Relaxed crystal structures

RhSnTe (P21/c), relaxed in r2SCAN:
{"group": "P2_1/c", "cell": {"a": 6.723, "b": 6.642, "c": 6.815, "beta": 116.92}, "sites": [["Rh", "4e", 0.234, 0.0024, 0.2162], ["Sn", "4e", 0.1506, 0.6517, 0.3344], ["Te", "4e", 0.3441, 0.1283, 0.6316]]}

OsAsTe (P21/c), relaxed in r2SCAN:
{"group": "P2_1/c", "cell": {"a": 6.375, "b": 6.332, "c": 6.491, "beta": 113.11}, "sites": [["Os", "4e", 0.2368, 0.0091, 0.2105], ["As", "4e", 0.3601, 0.1357, 0.6126], ["Te", "4e", 0.1621, 0.6287, 0.3125]]}

SnIrTe (P21/c), relaxed in r2SCAN:
{"group": "P2_1/c", "cell": {"a": 6.692, "b": 6.634, "c": 6.822, "beta": 115.48}, "sites": [["Sn", "4e", 0.1516, 0.1512, 0.3328], ["Ir", "4e", 0.2343, 0.5025, 0.2126], ["Te", "4e", 0.3449, 0.6271, 0.6254]]}

FePSe (P21/c), relaxed in r2SCAN:
{"group": "P2_1/c", "cell": {"a": 5.762, "b": 5.688, "c": 5.766, "beta": 112.62}, "sites": [["Fe", "4e", 0.2159, 0.0103, 0.2089], ["P", "4e", 0.1481, 0.1393, 0.8312], ["Se", "4e", 0.3437, 0.6224, 0.1394]]}
